Relaxed surfaces of AlTi3TbCa3O12 (R3)

Miller indices refer to the conventional cell with roughly a = 5.3 Å, c = 30.3 Å. A slab's termination, or an adsorbate's site, needn't be the most stable one. Unless it was free, the lattice is the bulk crystal's, which may come from another functional.

A (11-23) slab (5 Al, 15 Ca, 60 O, 5 Tb and 15 Ti atoms), relaxed in r2SCAN with the first 34 atoms held:
100
Lattice="9.1243 0 0 -1.5207 10.2635 0 0 0 28.3615" pbc="T T F"
O 0.05 7.695 12.009
Ti 1.521 6.287 12.24
Ti 7.604 6.74 12.36
O -0.044 5.246 12.559
O 4.836 2.461 12.781
Ca 4.562 8.582 12.849
O 1.167 2.425 12.916
O 2.802 5.12 13.034
O 6.367 5.14 12.96
Ca 1.521 9.43 13.074
O 7.684 2.304 13.373
Al 0 0.872 13.527
Ti 6.083 1.221 13.62
O 6.046 10.143 13.858
Ca 3.041 2.83 14.047
O 1.751 7.143 14.087
O 7.324 7.121 14.17
Tb 0 3.822 14.31
O -0.245 10.018 14.329
O 3.323 10.035 14.267
O 4.612 7.019 14.555
Ti 6.083 5.611 14.785
Ti 3.041 6.064 14.906
O 4.518 4.57 15.105
O 0.273 1.785 15.327
Ca 0 7.906 15.395
O 5.729 1.75 15.461
O 1.805 4.464 15.506
O 7.364 4.444 15.58
Ca 6.083 8.754 15.62
O 3.122 1.628 15.919
Al 4.562 0.196 16.073
Ti 1.521 0.545 16.166
O 1.484 9.467 16.403
O 4.447 2.804 7.767
O 0.816 3.871 7.893
Ca 3.516 0.639 8.268
O 6.974 4.322 8.346
O 7.697 1.697 8.495
Ti 6.052 2.767 8.635
Al 0.189 2.395 8.655
Ca 2.914 4.141 8.766
Tb -0.42 5.415 8.95
O 7.513 7.513 8.862
O 1.826 8.518 9.018
O 1.395 1.123 9.063
O 5.206 0.966 9.454
O 4.682 8.328 9.521
O 4.382 5.876 9.816
Ti 6.063 7.026 9.816
Ti 3.001 7.515 9.913
Ca 7.148 0.081 10.072
Ca -0.151 9.161 10.16
O 0.273 3.128 10.304
O 1.7 5.967 10.331
O 5.775 3.11 10.479
O 3.145 2.978 10.743
O 7.231 5.693 10.68
Al 4.596 1.561 11.081
Ti 1.518 1.861 11.109
O 2.994 0.555 11.292
Ca 7.65 3.576 11.544
O 6.351 7.88 11.5
O 0.255 0.466 11.63
Tb 4.555 4.542 11.645
O 2.778 7.827 11.706
O 5.828 0.392 11.885
Ca 7.59 2.229 16.62
O 6.317 6.539 16.621
O -1.18 9.348 16.728
O 2.776 6.443 16.754
Tb 4.506 3.079 16.908
O 4.34 9.286 16.934
O 0.041 6.393 17.205
Ti 1.504 5.066 17.312
Ti 7.548 5.386 17.377
O -0.078 3.934 17.741
O 4.749 1.045 17.803
O 6.331 3.878 17.903
O 2.712 3.756 18.006
Ca 2.056 8.181 18.149
O 1.125 0.932 18.316
Al -1.148 9.528 18.496
Ca 5.213 7.144 18.625
Ti 4.692 10.188 18.569
O 7.405 1.373 18.711
O 6.315 9.05 18.924
O 7.072 5.925 19.114
O 1.795 5.724 19.269
O 0.135 8.667 19.345
Ca 3.272 1.015 19.499
Tb -0.052 2.615 19.493
O 3.452 9.399 19.619
Ti 6.008 4.172 19.736
O 4.549 2.978 19.752
Ti 3.02 4.262 19.772
O 4.558 5.44 20.039
Ca -0.154 6.609 19.969
O 1.934 3.037 20.551
O 7.479 3.72 20.635

A (10-14) slab (3 Al, 9 Ca, 36 O, 3 Tb and 9 Ti atoms), relaxed in r2SCAN with the first 20 atoms held:
60
Lattice="5.2679 0 0 0 11.6363 0 0 0 25.8658" pbc="T T F"
O 3.21 5.377 11.641
O 3.208 11.282 11.579
O 4.278 2.498 11.986
O 4.286 8.192 11.974
Ca 0 10.503 12.013
Tb 0 4.564 12.088
Ti 2.634 1.475 12.198
Ti 2.634 7.336 12.172
O 1.506 2.965 12.748
O 1.566 8.721 12.837
O 1.062 0.549 13.053
O 1.067 6.274 13.104
Al 0 1.962 13.683
Ti 0 7.732 13.713
Ca 2.634 10.551 13.768
O 3.632 1.069 13.9
Ca 2.634 4.484 13.921
O 3.625 6.796 13.954
O 4.752 3.861 14.209
O 4.684 9.61 14.287
O 1.299 0.208 7.708
O 0.558 3.171 7.739
O 0.545 8.996 7.755
Tb 2.459 2.009 8.105
O 1.606 5.844 8.129
Ca 2.56 8.045 8.077
Ti 0.116 10.644 8.394
Ti 0.176 4.768 8.501
O 3.996 0.48 8.765
O 4.18 6.287 8.867
O 3.632 3.822 9.164
O 3.655 9.698 9.191
Ti 2.734 5.377 9.765
Al 2.748 11.157 9.845
Ca 5.208 8.063 9.891
Ca 5.139 2.019 9.982
O 1.029 10.466 10.001
O 0.984 4.392 10.111
O 2.066 1.439 10.202
O 2.073 7.254 10.359
O 0.543 2.004 15.482
O 0.579 7.717 15.495
O 1.67 4.871 15.775
O 1.668 10.59 15.765
Ca 2.666 1.327 15.951
Ti 0.018 3.878 16.133
Tb 2.665 7.026 16.076
Ti 5.212 9.657 16.133
O 4.226 5.412 16.645
O 4.262 11.145 16.714
O 3.701 3.005 17.053
O 3.796 8.677 17.074
Al 2.543 4.421 17.331
Ti 2.492 10.273 17.382
O 1.066 3.408 17.703
O 1.12 9.065 17.707
Ca 0.084 1.368 17.779
O 2.141 6.053 18.048
Ca 0.091 6.953 17.971
O 2.056 0.187 18.135

A (10-11) slab (3 Al, 9 Ca, 36 O, 3 Tb and 9 Ti atoms), relaxed in r2SCAN with the first 20 atoms held:
60
Lattice="5.2679 0 0 -2.634 10.0356 0 0 0 28.4564" pbc="T T F"
O 0.574 1.646 12.199
Ca 2.634 0.76 12.298
O 1.566 8.834 12.366
O -1.643 6.626 12.65
Ti 0 7.582 12.791
Ti 0 3.093 13.479
O 1.644 4.118 13.679
Ca 0 0.124 13.934
O 3.696 1.908 13.908
O -0.584 9.092 14.047
O 0.576 6.906 14.478
O 4.14 4.253 14.563
Tb 2.634 5.983 14.574
O 0.998 2.059 14.891
Al 2.634 2.966 15.037
Ti 0 8.506 15.726
O 1.652 9.372 15.876
Ca 0 5.199 16.233
O -1.566 7.166 16.174
O 2.118 4.513 16.257
O -1.935 8.622 7.537
Ca -0.023 0.742 7.617
O 3.032 1.077 7.767
O 0.925 6.495 8.089
Ti 2.44 7.359 8.468
O 4.319 3.38 8.967
Ti 2.799 2.29 9.145
Ca -0.309 9.304 9.19
O 1.043 1.217 9.469
Tb 0.06 5.234 9.704
O 1.83 8.555 9.725
O 3.37 6.441 9.809
O 1.594 3.599 9.992
O 3.679 1.422 10.47
Al 0.078 2.332 10.574
Ti 2.627 7.827 11.299
O -0.995 8.716 11.382
O 1.053 6.478 11.587
O -0.494 3.821 11.659
Ca 2.652 4.584 11.708
O 3.19 2.288 16.742
Ca 0.037 1.388 16.856
O -1.053 9.533 16.892
O 0.973 7.322 17.203
Ti 2.628 8.236 17.229
Ti 2.659 3.715 17.958
O -0.997 4.745 18.081
O 1.01 2.508 18.573
O -1.868 7.353 18.748
O 2.063 9.575 18.747
Ca 2.635 0.774 18.913
O 1.54 4.92 18.962
Al -0.083 3.782 19.311
Tb 0.273 6.765 19.407
O 3.587 2.849 19.524
Ti 2.925 8.553 20.052
O -0.653 9.008 20.366
O -0.314 4.994 20.685
Ca 2.744 5.028 20.839
O 1.965 7.266 20.921

A (0001) slab (2 Al, 6 Ca, 24 O, 2 Tb and 6 Ti atoms), relaxed in r2SCAN with the first 21 atoms held:
40
Lattice="5.2679 0 0 -2.634 4.5622 0 0 0 34.3427" pbc="T T F"
Tb 2.634 1.521 12.508
O 0.576 1.476 13.434
O -1.643 3.325 13.434
O 1.067 4.323 13.434
Ti 0 3.041 14.358
Ti 0 0 14.826
O -0.584 1.57 15.66
O 1.566 3.271 15.66
O -0.982 4.283 15.66
Ca 2.634 1.521 16.733
Ca 0 3.041 17.61
O 3.632 0.282 18.501
O 1.062 1.276 18.501
O 3.208 3.004 18.501
Al 0 0 19.375
Ti 2.634 1.521 19.736
O 1.506 0.273 20.719
O 4.278 1.167 20.719
O 2.118 3.122 20.719
Ca 0 3.041 21.401
Tb 0 0 22.427
Ca 0 0 7.86
O 3.246 0.006 8.622
O 1.016 1.748 8.622
O 3.639 2.808 8.622
Al 2.634 1.521 9.548
Ti 0 3.041 9.646
O 2.125 0.075 10.812
O 4.141 1.803 10.812
O 1.636 2.685 10.812
Ca 0 0 11.444
O 0.992 1.779 23.434
O -1.589 2.813 23.434
O 0.597 4.532 23.434
Ti 2.634 1.521 24.403
Ti 0 3.041 24.739
O 2.038 0.017 25.641
O 4.234 1.757 25.641
O 1.629 2.789 25.641
Ca 0 0 26.417
